Relaxed surfaces of ZrPdAu2 (Pmmn)

Miller indices refer to the conventional cell with roughly a = 5.8 Å, b = 4.7 Å, c = 5.0 Å. A slab's termination, or an adsorbate's site, needn't be the most stable one. Unless it was free, the lattice is the bulk crystal's, which may come from another functional.

A (001) slab (8 Au, 4 Pd and 4 Zr atoms), relaxed in RPBE:
16
Lattice="4.892 0 0 0 5.8588 0 0 0 23.5655" pbc="T T F"
Au 0 1.453 7.538
Au 0 4.405 7.538
Pd 2.446 0 8.394
Zr 2.446 2.929 8.469
Zr 0 0 9.972
Pd 0 2.929 10.087
Au 2.446 1.456 10.934
Au 2.446 4.403 10.934
Au 0 1.474 12.631
Au 0 4.385 12.631
Pd 2.446 0 13.478
Zr 2.446 2.929 13.593
Zr 0 0 15.096
Pd 0 2.929 15.172
Au 2.446 1.476 16.027
Au 2.446 4.383 16.027

A (001) slab with H added as an adsorbate (16 Au, 1 H, 8 Pd and 8 Zr atoms), relaxed in RPBE with the first 20 atoms held:
33
Lattice="4.892 5.8588 0 -4.892 5.8588 0 0 0 23.5655" pbc="T T F"
Au 0 1.453 6.288
Au 0 4.405 6.288
Au 0 7.312 6.288
Au 0 10.264 6.288
Pd -2.446 5.859 7.144
Pd 2.446 5.859 7.144
Zr -2.446 2.929 7.219
Zr 2.446 2.929 7.219
Zr 0 0 8.722
Zr 0 5.859 8.722
Pd 0 2.929 8.837
Pd 0 8.788 8.837
Au -2.446 4.403 9.684
Au 2.446 4.403 9.684
Au -2.446 7.315 9.684
Au 2.446 7.315 9.684
Au 0 1.474 11.381
Au 0 4.385 11.381
Au 0 7.332 11.381
Au 0 10.244 11.381
Pd -2.454 5.876 12.213
Pd 2.447 5.867 12.216
Zr -2.452 2.943 12.32
Zr -2.432 8.792 12.312
Zr -0.006 5.883 13.837
Pd 0.011 2.962 13.925
Zr 4.864 5.834 13.85
Pd -0.033 8.801 13.924
Au -2.452 4.375 14.746
Au 2.479 4.402 14.768
Au -2.394 7.31 14.759
Au 2.394 7.337 14.757
H 0.567 1.69 15.088

A (001) slab with H added as an adsorbate (16 Au, 1 H, 8 Pd and 8 Zr atoms), relaxed in RPBE with the first 20 atoms held:
33
Lattice="4.892 5.8588 0 -4.892 5.8588 0 0 0 23.5655" pbc="T T F"
Au 0 1.453 6.288
Au 0 4.405 6.288
Au 0 7.312 6.288
Au 0 10.264 6.288
Pd -2.446 5.859 7.144
Pd 2.446 5.859 7.144
Zr -2.446 2.929 7.219
Zr 2.446 2.929 7.219
Zr 0 0 8.722
Zr 0 5.859 8.722
Pd 0 2.929 8.837
Pd 0 8.788 8.837
Au -2.446 4.403 9.684
Au 2.446 4.403 9.684
Au -2.446 7.315 9.684
Au 2.446 7.315 9.684
Au 0 1.474 11.381
Au 0 4.385 11.381
Au 0 7.332 11.381
Au 0 10.244 11.381
Pd -2.453 5.873 12.217
Pd 2.453 5.873 12.217
Zr -2.436 8.791 12.319
Zr 2.436 8.791 12.319
Zr 0 5.89 13.84
Zr 0 11.697 13.848
Pd 0 2.98 13.915
Pd 0 8.802 13.924
Au -2.467 4.386 14.758
Au 2.467 4.386 14.758
Au -2.4 7.318 14.764
Au 2.4 7.318 14.764
H 0 1.709 15.122

A (001) slab with H added as an adsorbate (16 Au, 1 H, 8 Pd and 8 Zr atoms), relaxed in RPBE with the first 20 atoms held:
33
Lattice="4.892 5.8588 0 -4.892 5.8588 0 0 0 23.5655" pbc="T T F"
Au 0 1.453 6.288
Au 0 4.405 6.288
Au 0 7.312 6.288
Au 0 10.264 6.288
Pd -2.446 5.859 7.144
Pd 2.446 5.859 7.144
Zr -2.446 2.929 7.219
Zr 2.446 2.929 7.219
Zr 0 0 8.722
Zr 0 5.859 8.722
Pd 0 2.929 8.837
Pd 0 8.788 8.837
Au -2.446 4.403 9.684
Au 2.446 4.403 9.684
Au -2.446 7.315 9.684
Au 2.446 7.315 9.684
Au 0 1.474 11.381
Au 0 4.385 11.381
Au 0 7.332 11.381
Au 0 10.244 11.381
Pd -2.433 5.859 12.241
Pd 2.441 5.859 12.239
Zr -2.445 2.93 12.33
Zr -2.445 8.788 12.33
Zr 0.002 5.859 13.83
Pd -0.051 2.947 13.909
Zr -4.827 5.859 13.894
Pd -0.051 8.771 13.909
Au -2.448 4.356 14.791
Au 2.436 4.392 14.771
Au 2.436 7.326 14.771
Au -2.448 7.361 14.791
H -3.517 5.859 15.583

A (001) slab with H added as an adsorbate (16 Au, 1 H, 8 Pd and 8 Zr atoms), relaxed in RPBE with the first 20 atoms held:
33
Lattice="4.892 5.8588 0 -4.892 5.8588 0 0 0 23.5655" pbc="T T F"
Au 0 1.453 6.288
Au 0 4.405 6.288
Au 0 7.312 6.288
Au 0 10.264 6.288
Pd -2.446 5.859 7.144
Pd 2.446 5.859 7.144
Zr -2.446 2.929 7.219
Zr 2.446 2.929 7.219
Zr 0 0 8.722
Zr 0 5.859 8.722
Pd 0 2.929 8.837
Pd 0 8.788 8.837
Au -2.446 4.403 9.684
Au 2.446 4.403 9.684
Au -2.446 7.315 9.684
Au 2.446 7.315 9.684
Au 0 1.474 11.381
Au 0 4.385 11.381
Au 0 7.332 11.381
Au 0 10.244 11.381
Pd -2.444 5.847 12.227
Pd 2.448 5.871 12.227
Zr -2.431 8.788 12.305
Zr 2.425 8.788 12.313
Zr 0.007 5.889 13.843
Zr 0.007 11.687 13.843
Pd -0.095 2.929 13.924
Pd 0.004 8.788 13.915
Au 2.435 4.369 14.747
Au -2.457 7.348 14.747
Au -2.509 4.415 14.772
Au 2.384 7.303 14.772
H -1.108 2.929 15.322
